Relaxed structures from a DFT study of these cases:
- an O vacancy with added 2 F near the interface of amorphous Al2O3 on amorphous InGaZn4O7
- an O vacancy near the interface of amorphous Al2O3 on amorphous InGaZn4O7

They can include metastable forms and reference structures, such as a clean host or a free molecule. Learned potentials proposed many of the starting structures, and made any amorphous part.

A periodic cell (Al52F2Ga11In11O154Zn44), relaxed in HSE06:
274
Lattice="11 0 0 0 11 0 0 0 25.5228" pbc="T T T"
Al 3.633 1.361 0.026
Zn 3.582 4.405 0.042
Zn 0.561 1.339 0.189
O 5.528 3.892 0.166
O 8.571 7.771 0.175
Al 10.703 4.593 0.335
Zn 2.244 6.997 0.374
Zn 10.527 7.915 0.417
Zn 5.099 8.652 0.373
Ga 6.66 0.513 0.498
O 7.018 9.745 0.572
In 7.585 5.837 0.666
O 3.213 8.856 0.772
Zn 8.626 2.31 1.42
O 3 5.622 1.419
O 6.02 7.212 1.42
O 3.955 1.878 1.685
O 10.432 1.556 1.822
O 6.878 1.374 2.103
O 7.764 3.996 2.053
O 10.869 4.484 2.116
O 0.872 7.608 2.072
In 7.745 8.461 2.11
In 5.713 3.199 2.261
Zn 4.466 6.529 2.369
Zn 1.365 5.706 2.559
O 8.674 6.6 2.554
Zn 2.355 8.917 2.608
Zn 10.714 10.897 2.805
O 9.523 9.362 2.949
Ga 3.041 0.963 3.025
O 1.669 10.696 2.997
Zn 0.328 2.795 3.146
O 4.858 4.877 3.299
Zn 10.467 7.679 3.497
In 8.921 4.824 3.633
O 3.782 7.914 3.601
O 6.943 9.578 3.637
O 4.398 0.013 3.8
Zn 6.304 0.641 3.839
O 2.169 2.45 3.78
O 5.533 2.538 4.351
O 1.941 5.461 4.431
Zn 5.26 8.949 4.426
In 3.421 3.861 4.624
Ga 8.624 9.997 4.599
O 10.181 3.385 4.671
O 10.245 0.152 4.782
Zn 5.729 5.719 4.827
O 0.892 8.353 4.82
O 9.938 6.295 5.019
Zn 2.586 7.313 5.048
O 7.553 5.013 5.265
Zn 0.953 10.287 5.255
O 7.65 0.418 5.353
O 6.316 7.369 5.552
Zn 4.236 0.5 5.676
In 0.361 4.824 5.715
O 8.888 8.612 5.794
Zn 9.385 1.561 5.913
Ga 8.084 6.842 5.902
O 4.628 4.628 6.074
O 2.392 0.235 6.156
In 6.425 3.216 6.181
O 5.014 9.748 6.178
O 1.782 3.598 6.64
In 10.717 7.899 6.557
O 3.217 7.729 6.816
Zn 6.578 10.805 6.882
O 5.345 1.461 6.986
Zn 1.494 1.669 6.976
O 8.159 2.463 7.15
Zn 5.302 8.139 7.223
O 0.516 6.138 7.417
O 0.718 9.484 7.361
Zn 2.788 9.605 7.394
O 10.671 1.495 7.548
O 8.679 6.845 7.717
Zn 4.67 5.125 7.953
O 6.231 4.039 8.198
Zn 2.302 6.772 8.185
O 6.67 9.61 8.393
Zn 4.231 1.195 8.55
Ga 1.946 3.831 8.499
O 5.563 6.761 8.533
Zn 10.977 10.819 8.528
Zn 9.678 2.842 8.564
O 2.519 2.094 8.782
Zn 6.982 2.376 8.824
Zn 7.285 5.59 8.865
O 3.794 10.317 8.918
Zn 10.224 5.689 8.97
O 3.088 5.123 9.066
In 8.221 8.466 9.062
O 0.396 3.982 9.447
O 8.776 4.432 9.411
O 9.433 10.069 9.555
O 2.304 7.725 9.798
O 5.67 1.377 9.909
O 8.554 1.998 10.09
Zn 5.63 10.216 10.063
O 1.076 10.918 10.133
O 10.429 7.101 10.269
O 7.493 7.054 10.381
Zn 5.482 7.27 10.401
In 2.768 9.579 10.646
Ga 8.498 0.286 10.721
In 2.077 1.646 10.828
Ga 1.086 7.207 11.035
Ga 8.417 3.645 11.179
Zn 3.491 5.05 11.171
O 4.686 8.832 11.231
Zn 10.7 9.769 11.186
O 3.625 3.127 11.284
O 7.156 10.259 11.287
Ga 5.351 2.434 11.396
O 6.589 3.85 11.412
Zn 0.392 4.364 11.431
Zn 8.919 6.955 11.702
O 3.171 0.23 11.868
O 9.603 4.936 11.918
O 4.915 6.12 11.94
O 1.743 5.748 12.014
O 1.143 8.768 11.991
O 9.751 0.208 12.065
O 0.698 2.553 12.107
O 9.356 8.627 12.629
O 8.559 2.548 12.85
Zn 6.432 5.289 12.797
Ga 10.203 1.719 12.89
O 5.422 1.489 12.984
Zn 4.671 7.837 12.981
Zn 7.713 9.617 13.031
Al 3.974 0.494 13.364
O 7.923 6.328 13.58
Zn 10.981 8.682 13.657
Zn 9.721 5.557 13.805
O 2.931 7.525 13.866
F 0.865 4.474 13.967
Al 1.929 6.024 13.974
Zn 1.598 2.567 14.102
O 6.252 8.354 14.113
F 3.208 4.585 14.202
Zn 4.841 2.809 14.317
O 0.203 6.83 14.313
O 3.202 1.686 14.356
O 4.166 10.004 14.354
O 0.014 1.445 14.478
O 6.426 4.094 14.466
Ga 8.032 3.11 14.55
O 7.235 10.589 14.672
O 1.221 9.759 14.758
O 9.588 3.985 14.869
Al 2.8 8.936 14.914
Al 7.516 7.385 14.969
Al 5.747 9.794 15.257
Al 0.345 0.101 15.537
O 7.905 1.903 15.941
O 1.908 5.947 15.898
O 8.942 7.945 15.865
Al 8.111 0.186 16.029
O 9.74 10.493 16.005
Al 5.999 4.848 16.127
O 4.433 5.715 16.091
Al 0.348 6.755 16.116
O 1.534 3.333 16.173
O 4.664 3.264 16.221
Al 10.763 3.905 16.161
Al 3.085 4.46 16.179
O 6.856 6.43 16.273
O 5.362 0.218 16.576
O 3.137 8.423 16.562
O 6.216 8.899 16.727
O 10.283 5.559 16.812
O 1.002 0.623 16.988
O 7.501 4.213 17.037
O 0.372 8.267 17.045
Al 9.744 9.005 16.965
Al 4.914 1.804 17.208
O 9.974 2.961 17.349
Al 3.569 6.532 17.445
Al 1.665 2.086 17.494
Al 8.056 2.595 17.626
Al 8.665 5.415 17.631
Al 6.458 7.485 17.825
Al 1.943 8.701 17.843
O 7.74 10.939 17.772
O 3.321 1.6 17.962
O 3.097 4.759 17.951
Al 6.071 10.24 17.986
O 6.241 2.389 18.275
O 5.053 6.604 18.492
O 7.813 6.618 18.618
O 2.428 7.224 18.62
O 9.538 9.432 18.687
O 2.224 10.084 18.845
O 1.17 2.97 18.936
O 8.864 1.879 19.108
O 6.04 8.848 19.129
Al 10.273 3.088 19.15
O 9.184 4.567 19.185
Al 8.953 0.117 19.251
O 5.09 0.165 19.317
Al 3.327 0.394 19.261
Al 2.546 4.202 19.509
Al 5.777 3.129 19.783
O 3.98 3.129 20.13
O 6.475 4.721 20.108
O 1.167 5.308 20.083
Al 5.217 5.957 20.122
Al 10.04 8.51 20.086
Al 8.199 5.645 20.204
O 0.767 8.428 20.164
O 10.703 0.255 20.287
Al 2.053 6.975 20.342
Al 1.203 10.165 20.442
O 9.379 7.001 20.501
O 3.592 5.594 20.65
Al 5.075 8.657 20.593
O 7.775 10.823 20.58
O 2.469 0.439 20.811
Al 6.119 0.356 20.849
O 10.594 3.028 20.964
O 3.344 8.339 20.982
O 5.923 2.071 21.183
O 5.882 7.177 21.225
Al 0.606 4.38 21.44
Al 10.773 1.425 21.689
O 9.541 9.2 21.66
O 5.311 10.015 21.664
Al 4.266 2.644 21.874
O 2.219 3.769 22.052
O 8.382 5.577 22.061
O 1.856 6.65 22.144
Al 9.05 7.319 22.215
Al 8.425 10.501 22.244
O 0.969 10.091 22.377
O 9.256 1.143 22.536
Al 3.303 5.347 22.522
Al 2.369 0.332 22.604
O 3.974 1.162 22.796
O 4.736 4.097 22.828
Al 3.001 8.077 22.754
O 1.089 1.628 22.95
O 6.864 0.324 23.023
O 10.804 4.827 22.967
O 7.652 7.956 23.024
Al 5.995 7.231 23.107
O 4.231 6.834 23.175
O 10.459 7.509 23.29
O 7.576 3.394 23.405
Al 8.976 4.598 23.356
Al 10.639 9.323 23.382
Al 5.09 10.58 23.391
O 3.28 9.851 23.484
Al 7.916 1.673 23.554
Al 0.842 6.369 23.66
Al 1.661 3.277 23.779
O 8.991 9.96 23.906
Al 6.062 4.229 24.011
O 2.29 5.103 24.088
O 5.768 8.879 24.093
O 6.552 5.891 24.229
O 1.955 7.88 24.219
Al 7.718 8.91 24.561
O 3.034 2.755 24.759
Al 2.137 9.583 25
O 5.061 0.419 25.088
O 0.407 3.172 25.1
O 9.09 4.752 25.131
O 0.318 9.55 25.089
O 8.03 1.491 25.275
O 0.358 6.158 25.42
O 2.189 0.337 25.472
